Relaxed surfaces of SrZrTe3 (Pnma)

Miller indices refer to the conventional cell with roughly a = 9.4 Å, b = 4.2 Å, c = 15.6 Å. A slab's termination, or an adsorbate's site, needn't be the most stable one. Unless it was free, the lattice is the bulk crystal's, which may come from another functional.

A (101) slab (8 Sr, 24 Te and 8 Zr atoms), relaxed in r2SCAN+rVV10 with the first 20 atoms held:
40
Lattice="4.2187 0 0 0 18.367 0 0 0 31.9955" pbc="T T F"
Te 3.164 11.011 12.429
Te 1.055 14.251 12.612
Zr 3.164 8.21 12.81
Te 3.164 5.278 12.949
Zr 3.164 15.938 13.714
Sr 3.164 2.07 14.091
Te 1.055 17.752 14.588
Te 1.055 8.191 14.823
Sr 1.055 11.809 14.985
Te 1.055 4.009 15.937
Te 3.164 14.357 16.059
Sr 3.164 6.558 17.011
Te 3.164 10.176 17.173
Te 3.164 0.615 17.408
Sr 1.055 16.297 17.904
Zr 1.055 2.429 18.281
Te 1.055 13.089 19.046
Zr 1.055 10.157 19.186
Te 3.164 4.116 19.383
Te 1.055 7.356 19.567
Te 1.055 17.717 7.72
Te 3.164 13.981 8.794
Te 3.164 4.83 8.883
Sr 3.164 1.468 9.166
Zr 1.055 15.875 9.713
Sr 1.055 11.893 10.225
Te 1.055 8.052 10.725
Zr 1.055 5.072 10.834
Te 3.164 17.268 11.138
Te 1.055 2.28 11.534
Te 3.164 16.087 20.461
Te 1.055 1.099 20.857
Zr 3.164 13.295 21.161
Te 3.164 10.315 21.27
Sr 3.164 6.474 21.77
Zr 3.164 2.492 22.282
Sr 1.055 16.899 22.829
Te 1.055 13.537 23.112
Te 1.055 4.386 23.202
Te 3.164 0.65 24.276

A (001) slab (4 Sr, 12 Te and 4 Zr atoms), relaxed in r2SCAN+rVV10:
20
Lattice="4.2187 0 0 0 9.6996 0 0 0 30.0724" pbc="T T F"
Te 3.164 3.058 7.706
Sr 1.055 5.167 8.869
Te 1.055 9.423 9.263
Zr 3.164 1.611 10.068
Te 3.164 6.39 11.039
Te 1.055 3.18 11.409
Zr 1.055 8.175 11.982
Te 3.164 0.276 12.779
Sr 3.164 4.285 13.945
Te 1.055 6.929 14.532
Te 1.055 2.079 15.54
Sr 3.164 9.135 16.127
Te 3.164 5.126 17.294
Zr 1.055 3.326 18.09
Te 1.055 8.029 18.663
Te 3.164 1.54 19.033
Zr 3.164 6.461 20.004
Te 1.055 4.573 20.809
Sr 1.055 0.317 21.204
Te 3.164 7.908 22.367

A (102) slab (8 Sr, 24 Te and 8 Zr atoms), relaxed in r2SCAN+rVV10:
40
Lattice="4.2187 0 0 0 24.8916 0 0 0 26.4458" pbc="T T F"
Te 3.164 9.644 7.862
Te 1.055 20.039 7.978
Sr 3.164 1.408 8.227
Te 1.055 23.841 8.17
Te 1.055 13.384 8.571
Te 1.055 3.91 8.728
Zr 3.164 21.762 8.699
Sr 3.164 6.694 9.29
Te 3.164 16.882 9.426
Zr 1.055 10.692 9.577
Zr 3.164 14.321 10.412
Te 1.055 8.181 11.207
Te 3.164 1.004 11.378
Sr 1.055 18.385 11.434
Te 3.164 21.297 11.41
Te 3.164 11.511 11.489
Zr 1.055 3.047 11.551
Te 3.164 5.001 12.063
Te 1.055 14.809 12.407
Sr 1.055 23.502 12.807
Sr 3.164 8.949 13.638
Te 3.164 17.642 14.038
Te 1.055 2.558 14.383
Zr 3.164 4.513 14.895
Te 1.055 11.154 15.036
Sr 3.164 14.066 15.012
Te 1.055 20.94 14.957
Te 1.055 6.555 15.067
Te 3.164 24.27 15.238
Zr 1.055 18.13 16.033
Zr 3.164 21.759 16.869
Te 1.055 15.569 17.02
Sr 1.055 0.866 17.156
Te 3.164 3.649 17.717
Zr 1.055 10.689 17.747
Te 3.164 19.067 17.875
Sr 1.055 6.151 18.218
Te 3.164 8.61 18.275
Te 3.164 12.412 18.468
Te 1.055 22.807 18.584

A (100) slab (8 Sr, 24 Te and 8 Zr atoms), relaxed in r2SCAN+rVV10 with the first 24 atoms held:
40
Lattice="4.2187 0 0 0 15.5969 0 0 0 35.1966" pbc="T T F"
Sr 3.164 2.764 12.223
Te 1.055 9.505 12.55
Te 3.164 6.092 12.947
Sr 1.055 12.832 13.275
Te 3.164 15.374 14.271
Zr 3.164 8.655 14.377
Te 1.055 3.437 14.814
Te 3.164 11.235 15.533
Zr 1.055 0.857 15.97
Te 1.055 7.576 16.076
Sr 3.164 5.034 17.072
Te 1.055 13.89 17.4
Te 3.164 1.707 17.797
Sr 1.055 10.563 18.124
Te 3.164 8.021 19.121
Zr 3.164 14.74 19.226
Te 1.055 4.361 19.664
Te 3.164 12.16 20.383
Zr 1.055 6.942 20.82
Te 1.055 0.223 20.926
Sr 3.164 2.764 21.922
Te 1.055 9.505 22.249
Te 3.164 6.092 22.647
Sr 1.055 12.832 22.974
Te 1.055 13.476 7.568
Te 3.164 7.886 9.246
Sr 1.055 10.403 9.256
Zr 3.164 14.409 9.311
Te 1.055 4.199 10.046
Te 1.055 0.266 10.711
Te 3.164 12.195 10.921
Zr 1.055 6.718 11.009
Zr 3.164 8.879 24.187
Te 1.055 3.402 24.276
Te 3.164 15.331 24.486
Te 3.164 11.398 25.15
Zr 1.055 1.188 25.885
Sr 3.164 5.194 25.94
Te 1.055 7.711 25.951
Te 3.164 2.121 27.629
